Relaxed structures from a DFT study of interstitial H in amorphous InGaZnO4 (cooled at 270 K/ps)

They can include metastable forms and reference structures, such as a clean host or a free molecule. Learned potentials proposed many of the starting structures, and made any amorphous part.

A periodic cell (Ga24HIn24O96Zn24, charge +1), relaxed in r2SCAN:
169
Lattice="13.0094 0 0 0 13.0094 0 0 0 13.0094" pbc="T T T"
O 6.818 10.158 0.036
In 0.672 11.955 0.048
Ga 3.814 0.683 0.056
O 7.379 2.586 0.093
O 8.88 7.883 0.231
Ga 8.224 11.347 0.373
O 3.496 2.437 0.53
Zn 4.168 8.961 0.599
O 3.161 5.598 0.718
O 12.836 10.047 0.739
In 5.255 5.745 0.768
O 11.565 12.587 0.832
O 11.795 3.05 0.872
O 8.4 0.017 1.143
O 7.36 5.49 1.199
Zn 10.686 7.366 1.171
O 5.457 7.726 1.409
In 7.353 8.743 1.529
O 4.175 12.76 1.589
In 10.928 10.702 1.724
In 12.683 1.158 1.753
Ga 10.9 4.156 2.015
O 0.889 6.974 1.968
O 1.125 12.507 2.011
In 7.285 3.485 2.133
O 10.101 5.773 2.062
Zn 0.39 8.854 2.141
O 8.671 10.402 2.059
O 5.14 4.21 2.291
O 3.658 9.524 2.261
O 1.264 2.351 2.355
O 9.445 3.049 2.49
In 3.285 3.101 2.459
Zn 2.612 6.148 2.506
O 11.27 8.655 2.494
In 2.751 11.357 2.552
Zn 7.891 0.314 2.974
O 6.634 1.795 3.03
Zn 8.591 6.072 3.146
In 5.113 0.442 3.349
O 12.181 4.477 3.431
Ga 4.783 8.472 3.394
O 6.561 8.905 3.479
O 1.239 9.97 3.526
Zn 0.142 6.298 3.629
O 11.358 11.457 3.599
Ga 0.539 3.277 3.734
O 2.176 4.5 3.68
O 4.123 6.727 3.67
H 0.649 12.758 3.675
O 11.92 1.748 3.762
Zn 7.51 10.545 3.785
Ga 10.105 2.119 3.945
O 6.601 12.167 3.851
O 7.406 4.833 3.968
Zn 5.487 5.245 3.96
O 3.68 1.887 4.201
O 8.98 7.7 4.224
O 9.278 0.549 4.292
Ga 10.768 8.256 4.259
O 3.7 12.076 4.25
O 0.73 12.784 4.662
O 11.695 6.718 4.784
Ga 10.109 12.019 4.8
O 1.455 7.292 4.944
Ga 2.107 9 4.87
Zn 2.488 0.511 4.986
O 3.969 9.149 5.031
In 12.819 10.898 5.101
Zn 10.883 5.045 5.196
O 8.861 10.736 5.185
O 9.86 3.298 5.338
O 1.053 2.551 5.389
Zn 3.127 6.261 5.435
O 11.74 9.227 5.444
Zn 12.46 1.04 5.646
O 4.647 4.619 5.571
In 3.078 3.332 5.675
Zn 8.094 4.153 5.701
Ga 8.247 7.295 5.899
In 4.183 11.13 6.049
O 1.481 10.139 6.204
O 11.332 12.402 6.177
O 9.195 5.772 6.323
O 6.476 6.942 6.273
Zn 12.75 7.699 6.351
O 2.022 4.947 6.627
O 6.127 10.353 6.622
Ga 7.975 10.413 6.744
O 2.994 12.777 6.682
O 11.73 4.557 6.935
O 6.944 3.46 7.062
Zn 10.479 2.94 7.188
In 0.515 3.598 7.245
O 4.003 6.812 7.165
In 5.174 8.504 7.169
O 8.39 8.65 7.184
In 5.712 5.182 7.314
O 12.294 1.905 7.439
O 11.307 7.639 7.641
O 2.663 2.345 7.741
O 3.657 9.981 7.745
Zn 10.259 12.605 7.793
O 1.108 7.849 7.919
Ga 1.689 9.61 8.033
O 8.733 11.452 8.047
O 9.655 1.433 8.149
In 10.55 5.829 8.125
Ga 2.549 0.523 8.24
In 2.368 6.273 8.341
O 12.933 10.359 8.496
In 7.822 2.345 8.59
O 9.418 4.06 8.751
O 4.317 4.637 8.924
In 7.808 7.88 9.024
Zn 11.845 8.805 8.956
O 1.326 4.453 9.115
O 6.928 5.819 9.114
Zn 11.469 1.609 9.232
Ga 2.979 3.443 9.19
O 1.054 0.226 9.321
O 6.839 0.598 9.278
O 5.75 8.274 9.306
O 3.781 12.874 9.41
Zn 3.889 10.871 9.518
Ga 12.917 11.802 9.584
O 11.227 12.682 9.635
O 9.374 6.752 9.708
In 7.765 11.72 9.818
O 11.873 5.753 9.931
O 2.252 9.861 9.867
Ga 8.38 4.9 10.031
Ga 5.34 0.191 10.245
In 5.196 6.134 10.331
O 3.184 6.784 10.251
O 5.698 11.298 10.348
O 7.255 3.345 10.377
O 8.081 9.57 10.382
O 12.144 2.921 10.501
Ga 0.066 4.534 10.495
O 2.73 2.617 10.771
O 11.163 8.576 10.806
Ga 2.601 8.405 10.947
Zn 1.594 1.052 11.077
Ga 10.773 6.618 11.116
In 6.11 9.298 11.234
O 12.67 11.249 11.342
O 9.218 5.306 11.704
Zn 9.485 9.146 11.663
O 8.377 12.512 11.66
O 5.227 1.209 11.78
Ga 6.123 2.919 11.775
O 6.496 6.988 11.836
O 4.125 9.051 11.803
In 10.79 12.4 11.795
O 5.043 4.464 11.928
O 10.156 1.442 11.958
Zn 12.642 9.216 11.957
O 0.944 4.791 12.067
O 1.217 8.121 12.067
Ga 11.754 2.354 12.201
O 2.516 12.715 12.208
In 2.867 4.034 12.343
O 0.117 1.099 12.398
Ga 8.488 1.166 12.721
Ga 8.048 6.288 12.693
O 11.686 6.719 12.721
O 9.943 10.68 12.743
Zn 0.649 6.496 13.002

A periodic cell (Ga24HIn24O96Zn24, charge +1), relaxed in HSE06:
169
Lattice="13.0094 0 0 0 13.0094 0 0 0 13.0094" pbc="T T T"
O 6.824 10.165 0.015
Ga 3.812 0.688 0.066
O 7.385 2.569 0.08
In 0.671 11.961 0.062
O 8.854 7.876 0.241
Ga 8.229 11.349 0.368
O 3.47 2.437 0.539
Zn 4.186 8.941 0.588
O 3.167 5.578 0.717
O 12.832 10.054 0.739
In 5.242 5.714 0.787
O 11.578 12.585 0.844
O 11.788 3.038 0.885
O 8.398 0.014 1.133
O 7.33 5.442 1.148
Zn 10.662 7.35 1.174
O 5.471 7.702 1.372
In 7.335 8.76 1.505
O 4.172 12.776 1.602
In 10.928 10.701 1.723
In 12.687 1.151 1.764
Ga 10.898 4.145 2.029
O 0.89 6.975 1.966
O 8.667 10.399 2.044
O 1.137 12.495 2.018
In 7.286 3.481 2.124
O 10.09 5.757 2.073
Zn 0.386 8.857 2.139
O 3.667 9.533 2.242
O 5.127 4.191 2.3
O 1.258 2.336 2.37
O 9.443 3.048 2.506
In 3.274 3.087 2.467
Zn 2.612 6.142 2.5
O 11.258 8.654 2.489
In 2.765 11.357 2.557
Zn 7.889 0.325 2.966
O 6.623 1.798 3.007
Zn 8.612 6.069 3.193
In 5.117 0.445 3.352
O 12.182 4.468 3.438
Ga 4.772 8.482 3.392
O 6.545 8.916 3.439
O 1.244 9.97 3.526
Zn 0.149 6.292 3.629
O 11.343 11.439 3.601
Ga 0.537 3.269 3.739
O 2.175 4.489 3.672
O 4.133 6.732 3.656
H 0.665 12.758 3.687
O 11.919 1.743 3.765
Zn 7.506 10.548 3.776
O 6.599 12.175 3.835
Ga 10.108 2.117 3.954
O 7.405 4.824 3.957
Zn 5.479 5.222 3.963
O 3.677 1.886 4.208
O 9.286 0.545 4.276
O 8.984 7.702 4.253
Ga 10.772 8.256 4.255
O 3.711 12.071 4.252
O 0.733 12.777 4.671
O 11.7 6.723 4.776
Ga 10.103 12.017 4.803
O 1.471 7.291 4.929
Ga 2.1 9.003 4.873
Zn 2.501 0.493 4.999
O 3.957 9.159 5.016
In 12.816 10.893 5.081
Zn 10.896 5.05 5.215
O 8.841 10.753 5.193
O 9.865 3.292 5.346
O 1.053 2.563 5.397
Zn 3.136 6.265 5.432
O 11.739 9.232 5.434
O 4.643 4.613 5.582
Zn 12.459 1.036 5.656
In 3.075 3.333 5.675
Zn 8.098 4.151 5.701
Ga 8.257 7.298 5.929
In 4.197 11.12 6.042
O 1.456 10.13 6.204
O 11.319 12.406 6.176
O 9.204 5.771 6.322
O 6.49 6.941 6.304
Zn 12.745 7.708 6.352
O 2.033 4.937 6.634
O 6.124 10.34 6.61
O 3.025 12.767 6.691
Ga 7.97 10.415 6.753
O 11.737 4.571 6.949
O 6.947 3.469 7.074
Zn 10.474 2.954 7.2
In 0.512 3.61 7.238
O 4.01 6.816 7.159
In 5.179 8.502 7.185
O 8.386 8.657 7.204
In 5.708 5.182 7.319
O 12.29 1.928 7.444
O 2.68 2.34 7.74
O 11.314 7.635 7.651
O 3.658 9.978 7.724
Zn 10.245 12.616 7.802
O 1.13 7.838 7.897
Ga 1.684 9.601 8.028
In 10.554 5.834 8.133
O 8.712 11.463 8.054
Ga 2.566 0.522 8.24
O 9.648 1.447 8.169
In 2.383 6.274 8.332
O 12.936 10.35 8.523
In 7.815 2.348 8.593
O 9.414 4.075 8.744
O 4.312 4.642 8.922
In 7.803 7.883 9.038
Zn 11.814 8.817 8.963
O 1.321 4.456 9.104
O 6.915 5.824 9.118
Zn 11.473 1.612 9.241
Ga 2.971 3.449 9.182
O 1.071 0.215 9.317
O 6.84 0.608 9.292
O 5.762 8.294 9.291
O 3.789 12.878 9.414
Zn 3.894 10.876 9.495
Ga 12.924 11.805 9.589
O 11.239 12.684 9.642
O 9.37 6.759 9.692
O 2.267 9.852 9.846
In 7.76 11.726 9.824
O 11.859 5.739 9.942
Ga 8.374 4.91 10.018
O 3.203 6.799 10.228
Ga 5.342 0.194 10.253
In 5.195 6.127 10.334
O 5.706 11.305 10.341
O 7.258 3.35 10.371
O 8.075 9.576 10.382
O 12.146 2.922 10.522
Ga 0.068 4.532 10.492
O 2.718 2.633 10.766
O 11.149 8.574 10.818
Ga 2.61 8.41 10.936
Zn 1.602 1.046 11.081
Ga 10.763 6.613 11.118
In 6.106 9.303 11.22
O 12.679 11.267 11.352
O 9.202 5.335 11.687
Zn 9.473 9.154 11.67
O 8.387 12.51 11.651
O 5.217 1.219 11.78
Ga 6.132 2.922 11.771
O 6.506 7.012 11.786
O 4.128 9.065 11.791
In 10.807 12.398 11.806
O 5.044 4.461 11.93
O 10.172 1.423 11.974
O 1.22 8.123 12.043
Zn 12.645 9.222 11.956
O 0.961 4.802 12.05
Ga 11.761 2.344 12.215
O 2.512 12.72 12.23
In 2.865 4.026 12.345
O 0.123 1.097 12.412
Ga 8.495 1.155 12.714
Ga 8.019 6.294 12.678
O 11.673 6.724 12.721
O 9.949 10.69 12.745
Zn 0.638 6.505 12.99

A periodic cell (Ga24HIn24O96Zn24, charge -1), relaxed in r2SCAN:
169
Lattice="13.0094 0 0 0 13.0094 0 0 0 13.0094" pbc="T T T"
Zn 0.544 6.534 0.027
O 6.835 10.233 0.049
Ga 3.761 0.818 0.077
O 7.355 2.601 0.101
O 8.871 7.924 0.247
Ga 8.22 11.44 0.333
O 3.322 2.576 0.53
O 11.891 3.486 0.633
O 3.293 6.058 0.611
Zn 3.819 8.174 0.61
O 12.749 10.022 0.749
In 5.365 5.659 0.864
O 11.731 12.612 0.946
O 8.444 0.065 1.168
O 7.445 5.431 1.182
Zn 10.643 7.373 1.219
O 5.566 7.646 1.442
In 7.332 8.818 1.513
O 4.213 12.872 1.567
In 10.906 10.706 1.682
O 1.375 12.251 1.825
Ga 10.927 4.158 1.97
O 0.846 6.964 1.973
O 8.709 10.443 2.036
In 7.342 3.452 2.147
Zn 0.363 8.865 2.146
O 10.127 5.789 2.164
O 3.616 9.282 2.163
O 5.077 4.117 2.28
In 3.127 2.951 2.512
O 9.502 3.014 2.478
Zn 2.592 6.133 2.493
O 11.224 8.68 2.526
In 2.932 11.177 2.468
O 1.181 1.956 2.602
In 12.795 0.285 2.72
Zn 7.92 0.3 2.988
O 6.688 1.805 3.114
Zn 8.611 6.084 3.228
In 5.136 0.455 3.362
Ga 4.811 8.419 3.358
O 12.153 4.398 3.466
O 2.035 4.465 3.483
O 6.565 8.945 3.473
O 1.259 9.927 3.535
Zn 0.16 6.178 3.628
O 4.137 6.681 3.638
O 11.403 11.602 3.559
Ga 0.433 3.113 3.787
Zn 7.561 10.541 3.815
O 6.605 12.139 3.791
Zn 5.464 5.176 3.921
O 11.871 1.75 4.03
Ga 10.065 2.154 4.022
O 7.39 4.823 3.95
O 3.697 1.839 4.231
O 3.711 12.027 4.193
O 9.294 0.538 4.304
O 8.983 7.728 4.29
Ga 10.787 8.229 4.282
O 0.625 12.804 4.711
O 11.716 6.688 4.783
Zn 2.395 0.432 4.858
O 1.495 7.218 4.89
Ga 2.121 8.935 4.851
Ga 10.139 12.039 4.874
O 3.984 9.14 4.988
In 12.893 10.906 5.112
Zn 10.866 5.023 5.208
O 8.882 10.75 5.228
O 9.794 3.338 5.383
Zn 3.133 6.213 5.433
O 11.791 9.236 5.406
O 1.128 2.555 5.487
O 4.607 4.669 5.538
Zn 8.052 4.174 5.736
Zn 12.479 0.937 5.84
In 3.178 3.238 5.775
Ga 8.254 7.333 5.972
In 4.139 11.12 6.031
O 1.517 10.079 6.209
O 9.155 5.78 6.337
O 6.474 6.985 6.296
O 11.306 12.32 6.279
Zn 12.737 7.662 6.352
O 2.06 4.883 6.641
O 6.13 10.397 6.626
O 3.002 12.818 6.618
Ga 7.984 10.456 6.804
O 11.699 4.558 6.944
O 6.836 3.525 7.052
O 3.997 6.854 7.138
In 5.184 8.537 7.174
Zn 10.391 2.873 7.315
In 0.467 3.623 7.252
In 5.646 5.24 7.324
O 8.357 8.685 7.262
O 12.161 1.946 7.452
O 11.225 7.592 7.562
O 3.491 2.407 7.697
O 3.647 9.972 7.729
O 9.29 1.369 7.796
O 1.127 7.736 7.832
Zn 10.232 12.721 7.905
Ga 1.62 9.509 8.021
Ga 2.735 0.732 8.126
In 10.51 5.79 8.136
O 8.733 11.443 8.149
In 2.422 6.225 8.358
In 7.646 2.302 8.527
O 12.812 10.106 8.478
O 9.373 4.044 8.745
O 1.36 1.594 9.028
O 4.258 4.785 8.953
Zn 11.64 8.688 8.97
O 1.333 4.446 9.104
O 6.907 5.843 9.137
In 7.758 7.913 9.114
H 1.209 12.293 9.117
Ga 2.998 3.421 9.166
O 6.661 0.577 9.268
Zn 12.374 1.48 9.348
O 5.688 8.297 9.344
O 3.65 12.866 9.447
Zn 3.803 10.881 9.467
Ga 12.934 11.561 9.549
O 11.397 12.735 9.569
O 9.354 6.765 9.688
O 2.212 9.798 9.83
In 7.652 11.747 9.85
O 11.883 5.83 9.942
Ga 8.334 4.876 10.015
Ga 5.209 0.189 10.306
O 7.207 3.323 10.35
O 3.137 6.783 10.305
In 5.18 6.219 10.35
O 7.98 9.609 10.447
O 5.571 11.297 10.394
O 12.139 3.03 10.548
Ga 0.08 4.595 10.512
O 11.059 8.578 10.83
O 2.951 2.812 10.859
Zn 1.712 1.25 10.959
Ga 2.555 8.405 10.975
Ga 10.713 6.616 11.125
In 5.99 9.34 11.337
O 12.654 11.131 11.335
O 9.175 5.324 11.683
Zn 9.433 9.24 11.692
O 8.181 12.606 11.676
O 5.185 1.256 11.817
Ga 6.107 2.933 11.773
O 6.532 7.067 11.809
In 10.976 12.53 11.783
O 12.921 0.899 11.878
O 4.041 8.975 11.934
O 5.118 4.531 11.995
O 1.026 4.944 12.035
Zn 12.566 9.183 11.995
O 10.164 1.449 12.055
O 1.184 8.15 12.12
O 2.498 12.916 12.128
Ga 11.785 2.376 12.259
In 2.946 4.282 12.331
Ga 8.473 1.191 12.723
Ga 8.04 6.335 12.687
O 11.619 6.782 12.731
O 9.942 10.847 12.669
In 0.673 12.074 12.946

A periodic cell (Ga24HIn24O96Zn24, charge -1), relaxed in HSE06:
169
Lattice="13.0094 0 0 0 13.0094 0 0 0 13.0094" pbc="T T T"
Zn 0.538 6.539 0.015
O 6.836 10.236 0.031
Ga 3.764 0.829 0.086
O 7.358 2.591 0.09
O 8.847 7.92 0.251
Ga 8.215 11.45 0.324
O 3.306 2.581 0.542
O 11.854 3.489 0.622
O 3.298 6.045 0.604
Zn 3.86 8.192 0.6
O 12.726 10.017 0.755
In 5.348 5.638 0.876
O 11.748 12.606 0.967
O 7.416 5.394 1.138
O 8.442 0.067 1.161
Zn 10.619 7.361 1.221
O 5.585 7.627 1.414
In 7.318 8.833 1.491
O 4.208 12.889 1.579
In 10.901 10.709 1.682
O 1.376 12.221 1.838
Ga 10.918 4.155 1.977
O 0.844 6.965 1.969
O 8.708 10.446 2.015
In 7.35 3.453 2.135
Zn 0.349 8.863 2.15
O 3.648 9.305 2.15
O 10.108 5.779 2.174
O 5.061 4.109 2.284
In 3.114 2.946 2.519
O 9.501 3.015 2.496
Zn 2.596 6.138 2.484
O 11.203 8.679 2.526
In 2.947 11.181 2.479
O 1.179 1.942 2.607
In 12.809 0.272 2.733
Zn 7.92 0.319 2.983
O 6.677 1.815 3.089
Zn 8.624 6.087 3.276
In 5.138 0.465 3.36
Ga 4.811 8.427 3.359
O 6.562 8.956 3.438
O 12.149 4.383 3.468
O 2.023 4.463 3.458
O 1.266 9.918 3.537
Zn 0.172 6.164 3.626
O 4.155 6.685 3.624
O 11.402 11.593 3.564
Ga 0.431 3.102 3.785
Zn 7.554 10.552 3.803
O 6.603 12.155 3.781
O 7.392 4.812 3.941
Zn 5.46 5.152 3.921
O 11.876 1.738 4.029
Ga 10.075 2.152 4.03
O 3.695 1.845 4.231
O 3.722 12.028 4.196
O 9.305 0.536 4.292
O 8.989 7.728 4.324
Ga 10.791 8.226 4.28
O 0.627 12.792 4.724
O 11.728 6.693 4.777
Zn 2.405 0.419 4.875
O 1.522 7.212 4.868
Ga 2.122 8.932 4.855
Ga 10.137 12.036 4.874
O 3.979 9.15 4.973
In 12.898 10.893 5.092
Zn 10.88 5.025 5.228
O 8.864 10.767 5.231
O 9.805 3.328 5.395
Zn 3.148 6.214 5.43
O 11.785 9.243 5.4
O 1.137 2.57 5.483
O 4.609 4.66 5.548
Zn 8.061 4.168 5.735
Zn 12.467 0.928 5.845
In 3.184 3.234 5.783
Ga 8.266 7.333 6.004
In 4.161 11.115 6.023
O 1.495 10.062 6.21
O 9.165 5.776 6.335
O 6.488 6.985 6.332
O 11.289 12.328 6.282
Zn 12.722 7.67 6.359
O 2.074 4.875 6.645
O 6.13 10.383 6.615
O 3.036 12.813 6.627
Ga 7.981 10.455 6.808
O 11.713 4.577 6.958
O 6.843 3.533 7.065
O 4.006 6.856 7.136
In 0.469 3.638 7.234
In 5.189 8.535 7.192
Zn 10.389 2.879 7.333
In 5.648 5.241 7.329
O 8.354 8.69 7.282
O 12.171 1.968 7.447
O 11.219 7.59 7.572
O 3.475 2.41 7.7
O 3.653 9.971 7.705
O 9.288 1.379 7.838
O 1.14 7.725 7.814
Zn 10.221 12.721 7.919
Ga 1.611 9.498 8.018
Ga 2.747 0.727 8.131
In 10.516 5.793 8.147
O 8.708 11.452 8.155
In 2.431 6.224 8.344
In 7.631 2.297 8.531
O 12.814 10.093 8.505
O 9.38 4.063 8.746
O 4.259 4.788 8.947
O 1.365 1.562 9.035
Zn 11.614 8.694 8.977
O 1.328 4.444 9.09
O 6.899 5.845 9.144
In 7.757 7.913 9.128
H 1.226 12.276 9.133
Ga 2.993 3.43 9.165
O 6.653 0.58 9.271
Zn 12.383 1.477 9.337
O 5.7 8.306 9.331
Zn 3.803 10.885 9.443
O 3.659 12.867 9.453
Ga 12.942 11.553 9.562
O 11.411 12.726 9.578
O 9.354 6.775 9.68
O 2.227 9.784 9.808
In 7.643 11.751 9.855
Ga 8.329 4.88 10.007
O 11.871 5.817 9.956
Ga 5.212 0.186 10.316
O 7.209 3.322 10.344
In 5.178 6.221 10.346
O 3.152 6.797 10.274
O 7.975 9.615 10.443
O 5.574 11.296 10.384
Ga 0.083 4.59 10.507
O 12.155 3.021 10.555
O 11.046 8.578 10.841
O 2.934 2.828 10.856
Zn 1.713 1.247 10.965
Ga 2.56 8.403 10.963
Ga 10.705 6.614 11.13
In 5.992 9.345 11.322
O 12.677 11.142 11.354
O 9.156 5.349 11.669
Zn 9.425 9.255 11.696
O 8.127 12.61 11.678
O 5.173 1.268 11.813
Ga 6.112 2.94 11.77
O 6.533 7.085 11.768
In 11.014 12.533 11.798
O 12.915 0.896 11.899
O 4.048 8.974 11.914
O 5.113 4.53 11.993
O 1.037 4.949 12.021
Zn 12.567 9.185 11.999
O 10.165 1.422 12.054
O 1.183 8.149 12.094
O 2.493 12.928 12.153
Ga 11.774 2.373 12.257
In 2.943 4.274 12.338
Ga 8.469 1.18 12.713
Ga 8.01 6.34 12.677
O 11.608 6.79 12.733
O 9.941 10.876 12.657
In 0.68 12.084 12.964

A periodic cell (Ga24HIn24O96Zn24, charge -1), relaxed in r2SCAN:
169
Lattice="13.0094 0 0 0 13.0094 0 0 0 13.0094" pbc="T T T"
Ga 3.767 0.838 0.047
Zn 0.522 6.597 0.006
O 6.833 10.245 0.035
O 7.322 2.613 0.11
O 8.863 7.948 0.238
Ga 8.212 11.465 0.321
O 3.321 2.591 0.515
O 3.293 6.074 0.603
Zn 3.837 8.155 0.583
O 11.84 3.601 0.656
O 12.764 10.061 0.697
In 5.352 5.649 0.873
O 11.718 12.608 0.987
O 8.39 0.078 1.192
O 7.426 5.425 1.168
Zn 10.632 7.41 1.222
O 5.582 7.642 1.441
In 7.334 8.841 1.501
O 4.25 12.859 1.504
In 10.904 10.734 1.685
O 0.839 7.011 1.946
O 1.403 12.296 1.852
Ga 10.868 4.232 1.998
O 8.712 10.472 2.027
Zn 0.363 8.909 2.127
O 3.612 9.239 2.147
In 7.331 3.456 2.151
O 10.072 5.859 2.199
O 5.06 4.097 2.27
In 2.939 11.144 2.405
O 1.109 2.022 2.52
In 3.067 2.973 2.493
O 9.481 3.042 2.493
Zn 2.584 6.181 2.488
O 11.233 8.724 2.521
In 12.81 0.308 2.747
Zn 7.897 0.289 3.03
O 6.681 1.807 3.125
In 5.123 0.465 3.312
Zn 8.559 6.129 3.267
Ga 4.836 8.395 3.342
O 1.987 4.513 3.431
O 12.099 4.451 3.481
O 6.577 8.976 3.452
O 1.275 9.951 3.514
Zn 0.178 6.218 3.623
O 4.167 6.653 3.638
O 11.451 11.63 3.572
Ga 0.375 3.152 3.739
Zn 7.575 10.565 3.83
Zn 5.428 5.104 3.934
O 6.573 12.153 3.905
O 11.868 1.758 4.048
Ga 10.069 2.167 4.025
O 7.367 4.827 3.961
O 3.742 11.975 4.103
O 3.653 1.841 4.181
O 9.3 0.547 4.299
O 8.992 7.769 4.308
Ga 10.8 8.27 4.286
O 11.746 6.74 4.795
O 1.555 7.245 4.83
Ga 2.169 8.971 4.83
O 0.693 12.847 4.751
Zn 2.495 0.324 4.869
Ga 10.181 12.074 4.876
O 4.041 9.141 4.97
In 12.921 10.948 5.13
Zn 10.868 5.067 5.201
O 8.94 10.763 5.212
O 1.056 2.643 5.427
O 9.805 3.348 5.387
Zn 3.14 6.198 5.416
O 11.783 9.292 5.416
O 4.576 4.572 5.559
Zn 8.064 4.17 5.734
In 3.114 3.162 5.793
Zn 12.57 0.975 5.902
In 4.415 11.176 5.926
Ga 8.273 7.351 5.986
O 1.518 10.085 6.172
O 9.165 5.786 6.322
O 6.495 7.005 6.313
O 11.337 12.381 6.281
Zn 12.75 7.743 6.361
O 3.542 0.007 6.501
O 2.08 4.922 6.631
O 6.259 10.34 6.592
Ga 8.097 10.439 6.811
O 11.672 4.564 6.945
O 6.842 3.525 7.052
O 4.027 6.822 7.142
In 0.48 3.701 7.208
In 5.163 8.549 7.159
Zn 10.458 2.896 7.309
In 5.654 5.243 7.303
O 8.447 8.675 7.289
O 12.287 1.987 7.546
O 11.246 7.599 7.57
O 3.728 10.084 7.628
O 9.356 1.415 7.811
O 2.688 2.293 7.759
O 1.176 7.817 7.783
Zn 10.263 12.755 7.902
Ga 2.614 0.387 8.025
Ga 1.608 9.639 7.992
In 10.498 5.814 8.14
O 8.787 11.464 8.159
O 1.181 12.298 8.208
In 2.393 6.261 8.326
In 7.702 2.343 8.537
O 12.794 10.087 8.541
O 9.363 4.069 8.752
O 4.264 4.67 8.913
Zn 11.621 8.685 8.995
O 1.279 4.46 9.111
O 6.888 5.847 9.127
In 7.74 7.929 9.112
O 6.692 0.612 9.242
Ga 2.937 3.438 9.188
O 5.676 8.315 9.33
Zn 12.333 1.572 9.45
Zn 3.854 10.924 9.393
Ga 12.951 11.676 9.398
H 1.024 1.356 9.518
O 3.632 12.928 9.47
O 11.407 12.806 9.58
O 9.336 6.785 9.696
O 2.293 9.82 9.765
In 7.669 11.774 9.841
O 11.866 5.878 9.944
Ga 8.333 4.908 10.027
Ga 5.223 0.23 10.261
In 5.177 6.205 10.337
O 3.148 6.771 10.259
O 7.216 3.35 10.358
O 7.975 9.633 10.435
O 5.588 11.333 10.359
Ga 0.044 4.636 10.536
O 12.057 3.101 10.626
O 2.812 2.802 10.856
Ga 2.571 8.42 10.914
O 11.051 8.61 10.854
Zn 1.592 1.252 11.037
Ga 10.698 6.645 11.144
O 12.788 11.255 11.24
In 5.983 9.368 11.314
O 9.169 5.347 11.693
Zn 9.422 9.277 11.692
O 8.112 12.631 11.69
O 5.163 1.3 11.77
Ga 6.103 2.958 11.765
O 6.53 7.078 11.785
In 11.034 12.578 11.801
O 4.041 8.963 11.911
Zn 12.609 9.294 11.9
O 12.856 0.968 12.046
O 5.083 4.542 11.97
O 1.019 4.993 12.036
O 1.16 8.168 12.01
O 10.126 1.463 12.089
O 2.466 12.947 12.143
Ga 11.713 2.44 12.339
In 2.918 4.292 12.33
O 9.951 10.899 12.645
Ga 8.434 1.196 12.74
Ga 8.024 6.355 12.691
O 11.593 6.771 12.75
In 0.675 12.088 12.987
